Relaxed surfaces of Ca2HgGa (P21/m)

Miller indices refer to the conventional cell with roughly a = 6.1 Å, b = 4.7 Å, c = 8.3 Å, beta = 113.7°. A slab's termination, or an adsorbate's site, needn't be the most stable one. Unless it was free, the lattice is the bulk crystal's, which may come from another functional.

A (10-1) slab with H added as an adsorbate (Ca16Ga8HHg8), relaxed in r2SCAN with the first 16 atoms held:
33
Lattice="4.7322 7.8792 0 -4.7322 7.8792 0 0 0 24.1505" pbc="T T F"
Ca -1.183 6.907 6.344
Ca 3.549 6.907 6.344
Ca -1.183 2.97 6.367
Ca -1.183 10.849 6.367
Hg 1.183 4.956 7.14
Ga -3.549 8.862 7.072
Ga 1.183 8.862 7.072
Hg 1.183 12.835 7.14
Ga -1.183 4.955 8.822
Hg -1.183 8.865 8.791
Hg 3.549 8.865 8.791
Ga -1.183 12.834 8.822
Ca 1.183 2.968 9.599
Ca -3.549 6.911 9.646
Ca 1.183 6.911 9.646
Ca 1.183 10.848 9.599
Ca -1.183 4.955 11.961
Ca 3.55 8.877 12.045
Ca -1.182 12.811 11.995
Ca -1.182 8.86 12.128
Hg 1.153 3.059 12.863
Ga -3.563 6.813 12.851
Ga 1.199 6.812 12.851
Hg 1.215 10.938 12.863
Hg 3.551 6.97 14.543
Ga -1.182 2.973 14.56
Hg -1.181 6.677 14.597
H -1.182 9.203 14.555
Ga -1.181 10.923 14.588
Ca -3.457 8.86 15.235
Ca 1.094 8.86 15.235
Ca 1.238 4.932 15.398
Ca 1.132 12.812 15.398

A (10-1) slab with H added as an adsorbate (Ca16Ga8HHg8), relaxed in r2SCAN with the first 16 atoms held:
33
Lattice="4.7322 7.8792 0 -4.7322 7.8792 0 0 0 24.1505" pbc="T T F"
Ca -1.183 6.907 6.344
Ca 3.549 6.907 6.344
Ca -1.183 2.97 6.367
Ca -1.183 10.849 6.367
Hg 1.183 4.956 7.14
Ga -3.549 8.862 7.072
Ga 1.183 8.862 7.072
Hg 1.183 12.835 7.14
Ga -1.183 4.955 8.822
Hg -1.183 8.865 8.791
Hg 3.549 8.865 8.791
Ga -1.183 12.834 8.822
Ca 1.183 2.968 9.599
Ca -3.549 6.911 9.646
Ca 1.183 6.911 9.646
Ca 1.183 10.848 9.599
Ca -1.136 4.99 12.032
Ca -1.183 12.809 12.043
Ca 3.593 8.839 12.066
Ca -1.181 8.901 12.081
Hg 1.169 2.974 12.804
Ga -3.521 6.902 12.843
Ga 1.212 6.928 12.842
Hg 1.277 10.86 12.851
Ga -1.129 2.973 14.609
Hg 3.602 6.849 14.556
Hg -1.131 6.969 14.556
Ga -1.212 10.845 14.593
Ca 1.206 4.904 15.345
Ca 1.292 8.849 15.308
Ca 1.293 12.856 15.306
Ca -3.525 8.924 15.354
H -2.238 10.859 16.003

A (10-1) slab with H added as an adsorbate (Ca16Ga8HHg8), relaxed in r2SCAN with the first 16 atoms held:
33
Lattice="4.7322 7.8792 0 -4.7322 7.8792 0 0 0 24.1505" pbc="T T F"
Ca -1.183 6.907 6.344
Ca 3.549 6.907 6.344
Ca -1.183 2.97 6.367
Ca -1.183 10.849 6.367
Hg 1.183 4.956 7.14
Ga -3.549 8.862 7.072
Ga 1.183 8.862 7.072
Hg 1.183 12.835 7.14
Ga -1.183 4.955 8.822
Hg -1.183 8.865 8.791
Hg 3.549 8.865 8.791
Ga -1.183 12.834 8.822
Ca 1.183 2.968 9.599
Ca -3.549 6.911 9.646
Ca 1.183 6.911 9.646
Ca 1.183 10.848 9.599
Ca -1.201 4.911 11.998
Ca -1.165 12.79 11.998
Ca -1.202 8.922 12.053
Ca 3.568 8.922 12.053
Ga -3.549 6.912 12.781
Ga 1.183 6.904 12.849
Hg 1.183 10.773 12.946
Hg 1.183 3.074 12.953
Hg -1.195 6.893 14.378
Hg 3.561 6.893 14.378
Ga -1.183 2.996 14.627
Ga -1.183 10.875 14.627
Ca -3.549 8.912 15.268
Ca 1.183 12.804 15.283
Ca 1.183 5.106 15.571
Ca 1.183 8.734 15.552
H 1.183 6.931 16.796
